Relaxed structures: Fm-3m SrSe(100) on F-43m ScPdSb(110)

3 cells of SrSe(100) on 2 of ScPdSb(110), with [011] along [1-10]; the film is strained by +1.2% and −4.6% in the plane and +0.7% along its normal. The learned potential PET-MAD placed the film on the substrate, for up to three pairs of terminations. DFT then relaxed up to 6 Å on each side of the interface, with the rest of the substrate held and the rest of the film rigid, and the same atoms of each slab alone.

The interface (20 Pd, 20 Sb, 20 Sc, 18 Se and 18 Sr atoms), relaxed in r2SCAN+rVV10:
96
Lattice="4.4745 0 0 0 12.6558 0 0 0 53.76" pbc="T T F"
Sb 2.245 6.231 7.382
Sb 2.245 12.559 7.382
Pd 0.005 1.503 7.647
Pd 0.005 7.831 7.647
Sc 2.242 3.106 7.667
Sc 2.242 9.434 7.667
Sc 0.003 6.318 9.741
Sc 0.003 12.646 9.741
Sb 0.001 3.171 9.768
Pd 2.237 4.744 9.804
Sb 0.001 9.499 9.768
Pd 2.237 11.072 9.804
Sb 2.237 0 12.009
Pd 0 1.582 12.009
Sc 2.237 3.164 12.009
Sb 2.237 6.328 12.009
Pd 0 7.91 12.009
Sc 2.237 9.492 12.009
Sc 0 0 14.246
Sb 0 3.164 14.246
Pd 2.237 4.746 14.246
Sc 0 6.328 14.246
Sb 0 9.492 14.246
Pd 2.237 11.074 14.246
Sb 2.237 0 16.484
Pd 0 1.582 16.484
Sc 2.237 3.164 16.484
Sb 2.237 6.328 16.484
Pd 0 7.91 16.484
Sc 2.237 9.492 16.484
Sc 0 0 18.721
Sb 0 3.164 18.721
Pd 2.237 4.746 18.721
Sc 0 6.328 18.721
Sb 0 9.492 18.721
Pd 2.237 11.074 18.721
Sb 2.237 0 20.958
Pd 0 1.582 20.958
Sc 2.237 3.164 20.958
Sb 2.237 6.328 20.958
Pd 0 7.91 20.958
Sc 2.237 9.492 20.958
Sb 4.473 3.164 23.168
Pd 2.236 4.759 23.184
Sc 4.474 6.318 23.188
Sb 4.474 9.499 23.189
Pd 2.236 11.079 23.201
Sc 4.473 12.627 23.186
Pd 4.471 1.521 25.345
Sc 2.234 3.142 25.379
Sb 2.236 6.401 25.402
Pd 4.473 7.896 25.369
Sb 2.234 0.015 25.472
Sc 2.236 9.51 25.475
Pd 2.233 4.745 27.445
Sb 4.471 3.158 27.523
Pd 2.233 11.081 27.605
Sc 4.469 6.266 27.676
Sb 4.473 9.391 27.731
Sc 4.467 0.108 27.772
Sr 2.215 3.182 30.325
Se 4.449 5.535 30.388
Se 4.45 0.911 30.481
Sr 2.212 7.661 30.679
Sr 2.212 11.506 30.816
Se 4.448 9.589 31.134
Se 2.211 3.24 33.577
Sr 4.448 5.36 33.728
Sr 4.448 1.124 33.768
Se 2.211 7.42 33.85
Se 2.211 11.716 33.911
Sr 4.448 9.561 34.005
Se 4.448 1.133 36.975
Sr 2.211 3.242 36.975
Se 4.448 5.351 36.975
Sr 2.211 7.461 36.975
Se 4.448 9.57 36.975
Sr 2.211 11.679 36.975
Sr 4.448 1.133 40.122
Se 2.211 3.242 40.122
Sr 4.448 5.351 40.122
Se 2.211 7.461 40.122
Sr 4.448 9.57 40.122
Se 2.211 11.679 40.122
Se 4.449 1.137 43.244
Se 4.449 5.356 43.244
Se 4.449 9.574 43.244
Sr 2.215 3.247 43.27
Sr 2.215 7.465 43.27
Sr 2.215 11.684 43.27
Sr 4.449 1.138 46.323
Sr 4.449 5.357 46.323
Sr 4.449 9.576 46.323
Se 2.212 3.248 46.407
Se 2.212 7.467 46.407
Se 2.212 11.685 46.407

The strained slab of Fm-3m SrSe(100) alone (18 Se and 18 Sr atoms), relaxed in r2SCAN+rVV10:
36
Lattice="4.4745 0 0 0 12.6558 0 0 0 28.8" pbc="T T F"
Se 4.445 1.143 6.545
Se 4.446 5.362 6.545
Se 4.446 9.581 6.544
Sr 2.209 3.252 6.625
Sr 2.211 7.471 6.625
Sr 2.208 11.689 6.625
Sr 4.447 1.141 9.677
Se 2.208 3.251 9.705
Sr 4.447 5.359 9.676
Se 2.207 7.469 9.704
Sr 4.444 9.578 9.676
Se 2.207 11.688 9.703
Se 4.446 1.138 12.825
Sr 2.208 3.247 12.825
Se 4.446 5.356 12.825
Sr 2.208 7.466 12.825
Se 4.446 9.575 12.825
Sr 2.208 11.684 12.825
Sr 4.446 1.138 15.972
Se 2.208 3.247 15.972
Sr 4.446 5.356 15.972
Se 2.208 7.466 15.972
Sr 4.446 9.575 15.972
Se 2.208 11.684 15.972
Se 4.447 1.142 19.093
Sr 2.212 3.251 19.12
Se 4.447 5.361 19.093
Sr 2.212 7.47 19.12
Se 4.447 9.579 19.093
Sr 2.212 11.689 19.12
Sr 4.447 1.143 22.173
Sr 4.447 5.362 22.173
Sr 4.447 9.58 22.173
Se 2.209 3.253 22.256
Se 2.209 7.471 22.256
Se 2.209 11.69 22.256
